Relaxed structures: Pm-3m ScAl3(111) on P-3m1 HfSe2(0001)

3 cells of ScAl3(111) on 7 of HfSe2(0001), with [1-21] along [5-4-10]; the film is strained by −0.6% and −0.6% in the plane and +0.5% along its normal. The learned potential PET-MAD placed the film on the substrate, for up to three pairs of terminations. DFT then relaxed up to 6 Å on each side of the interface, with the rest of the substrate held and the rest of the film rigid, and the same atoms of each slab alone.

The interface (45 Al, 28 Hf, 15 Sc and 56 Se atoms), relaxed in r2SCAN+rVV10:
144
Lattice="-1.8774 9.7552 0 -7.5095 -6.5034 0 0 0 48" pbc="T T F"
Se -7.512 -2.169 7.068
Se -3.757 -2.169 7.068
Se -5.635 1.083 7.068
Se -1.88 1.083 7.068
Se -7.512 4.334 7.068
Se -3.757 4.334 7.068
Se -1.88 7.586 7.068
Hf -5.636 -3.258 8.622
Hf -7.514 -0.006 8.622
Hf -3.759 -0.006 8.622
Hf -5.636 3.245 8.622
Hf -1.882 3.245 8.622
Hf -3.759 6.497 8.622
Hf -1.882 9.749 8.622
Se -7.511 -4.334 10.173
Se -5.634 -1.082 10.173
Se -1.879 -1.082 10.173
Se -7.511 2.17 10.173
Se -3.756 2.17 10.173
Se -5.634 5.422 10.173
Se -1.879 5.422 10.173
Se -7.51 -2.168 13.279
Se -3.755 -2.168 13.279
Se -5.632 1.084 13.279
Se -1.877 1.084 13.279
Se -7.51 4.336 13.279
Se -3.755 4.336 13.279
Se -1.877 7.587 13.279
Hf -5.632 -3.252 14.834
Hf -7.51 0 14.834
Hf -3.755 0 14.834
Hf 0 0 14.834
Hf -5.632 3.252 14.834
Hf -1.877 3.252 14.834
Hf -3.755 6.503 14.834
Se -7.51 -4.336 16.389
Se -5.632 -1.084 16.389
Se -1.877 -1.084 16.389
Se -7.51 2.168 16.389
Se -3.755 2.168 16.389
Se -5.632 5.42 16.389
Se -1.877 5.42 16.389
Se -7.51 -2.168 19.469
Se -3.755 -2.168 19.469
Se -5.632 1.084 19.469
Se -1.877 1.084 19.469
Se -7.51 4.336 19.469
Se -3.755 4.336 19.469
Se -1.877 7.587 19.469
Hf -5.632 -3.252 21.024
Hf -7.51 0 21.024
Hf -3.755 0 21.024
Hf 0 0 21.024
Hf -5.632 3.252 21.024
Hf -1.877 3.252 21.024
Hf -3.755 6.503 21.024
Se -7.51 -4.336 22.579
Se -5.632 -1.084 22.579
Se -1.877 -1.084 22.579
Se -7.51 2.168 22.579
Se -3.755 2.168 22.579
Se -5.632 5.42 22.579
Se -1.877 5.42 22.579
Se -3.792 -2.189 25.587
Se -7.531 -2.146 25.645
Se -5.673 1.11 25.593
Se -1.874 1.098 25.6
Se -3.762 4.323 25.628
Se -1.909 7.586 25.614
Se -7.535 4.339 25.653
Hf -3.785 -0.003 27.106
Hf -3.806 6.511 27.139
Hf -5.653 -3.233 27.161
Hf -7.526 0.035 27.16
Hf -0.054 -0.019 27.155
Hf -5.642 3.242 27.154
Hf -1.893 3.236 27.164
Se -1.963 -1.087 28.743
Se -1.912 5.428 28.745
Se -7.511 -4.345 28.807
Se -5.631 -1.035 28.76
Se -3.758 2.12 28.762
Se -7.545 2.19 28.8
Se -5.661 5.407 28.786
Sc -3.894 -0.008 31.189
Sc -7.654 4.334 31.199
Al -7.61 -3.174 31.432
Al -6.731 -0.57 31.409
Al -2.977 2.752 31.411
Al -4.773 4.819 31.416
Al -3.844 7.577 31.415
Al -4.866 -2.696 31.521
Al -1.076 0.482 31.528
Al -8.666 1.61 31.451
Al -5.73 2.183 31.514
Sc -2.006 5.418 31.53
Al -6.065 -3.815 33.805
Al -5.13 -1.083 33.771
Al -2.333 -0.545 33.771
Sc -7.043 1.082 33.844
Al -4.202 1.61 33.773
Sc -1.378 2.184 33.834
Al -8.896 3.263 33.807
Al -6.097 3.781 33.797
Sc -5.13 6.474 33.839
Al -7.94 -1.628 33.855
Al -3.271 4.316 33.853
Al -2.338 7.055 33.855
Al -7.33 -4.886 36.199
Sc -6.387 -2.176 36.198
Al -3.57 -1.632 36.195
Al -8.263 -0.006 36.201
Al -5.452 0.534 36.199
Al -2.631 1.078 36.201
Al -7.325 2.704 36.195
Sc -4.51 3.244 36.198
Al -1.693 3.788 36.195
Al -6.386 5.414 36.201
Al -3.575 5.953 36.199
Sc -2.632 8.663 36.198
Sc -3.884 -0.005 38.517
Sc -7.639 4.331 38.517
Sc -2.006 5.415 38.517
Al -7.632 -3.251 38.584
Al -4.834 -2.712 38.584
Al -6.698 -0.558 38.583
Al -1.066 0.526 38.583
Al -8.589 1.624 38.584
Al -5.755 2.169 38.584
Al -2.957 2.708 38.584
Al -4.82 4.862 38.583
Al -3.877 7.588 38.584
Sc -7.015 1.082 40.906
Sc -1.383 2.166 40.906
Sc -5.138 6.502 40.906
Al -6.08 -3.779 40.991
Al -7.931 -1.638 40.99
Al -5.154 -1.1 40.992
Al -2.299 -0.554 40.99
Al -4.203 1.641 40.991
Al -8.909 3.236 40.992
Al -6.054 3.781 40.99
Al -3.277 4.319 40.992
Al -2.325 7.061 40.991

The strained slab of Pm-3m ScAl3(111) alone (45 Al and 15 Sc atoms), relaxed in r2SCAN+rVV10:
60
Lattice="-1.8774 9.7552 0 -7.5095 -6.5034 0 0 0 23.04" pbc="T T F"
Al -7.639 -3.248 6.676
Al -4.854 -2.715 6.663
Al -6.712 -0.573 6.677
Al -1.08 0.511 6.677
Al -8.609 1.62 6.663
Al -5.761 2.171 6.677
Al -2.977 2.704 6.664
Al -4.835 4.846 6.677
Al -3.884 7.591 6.676
Sc -3.9 -0.011 6.83
Sc -7.654 4.325 6.83
Sc -2.022 5.409 6.829
Al -6.088 -3.784 9.132
Al -7.95 -1.643 9.125
Al -5.163 -1.113 9.131
Al -2.317 -0.559 9.126
Al -4.21 1.635 9.132
Al -8.918 3.222 9.131
Al -6.072 3.777 9.125
Al -3.286 4.306 9.131
Al -2.333 7.055 9.132
Sc -7.025 1.072 9.188
Sc -1.393 2.155 9.188
Sc -5.148 6.491 9.188
Al -7.341 -4.891 11.521
Sc -6.398 -2.181 11.519
Al -3.581 -1.637 11.517
Al -8.275 -0.011 11.522
Al -5.463 0.529 11.521
Al -2.642 1.073 11.522
Al -7.336 2.699 11.517
Sc -4.521 3.238 11.519
Al -1.704 3.782 11.517
Al -6.397 5.409 11.522
Al -3.586 5.948 11.521
Sc -2.643 8.658 11.519
Sc -3.895 -0.01 13.839
Sc -7.65 4.326 13.839
Sc -2.018 5.41 13.839
Al -7.643 -3.256 13.905
Al -4.845 -2.717 13.906
Al -6.709 -0.563 13.905
Al -1.077 0.521 13.905
Al -8.6 1.619 13.906
Al -5.766 2.164 13.905
Al -2.968 2.703 13.906
Al -4.832 4.856 13.905
Al -3.888 7.583 13.905
Sc -7.026 1.077 16.227
Sc -1.394 2.161 16.227
Sc -5.149 6.497 16.227
Al -6.091 -3.784 16.313
Al -7.942 -1.644 16.312
Al -5.165 -1.105 16.314
Al -2.31 -0.56 16.312
Al -4.214 1.636 16.313
Al -8.92 3.23 16.314
Al -6.065 3.776 16.312
Al -3.288 4.314 16.314
Al -2.336 7.055 16.313
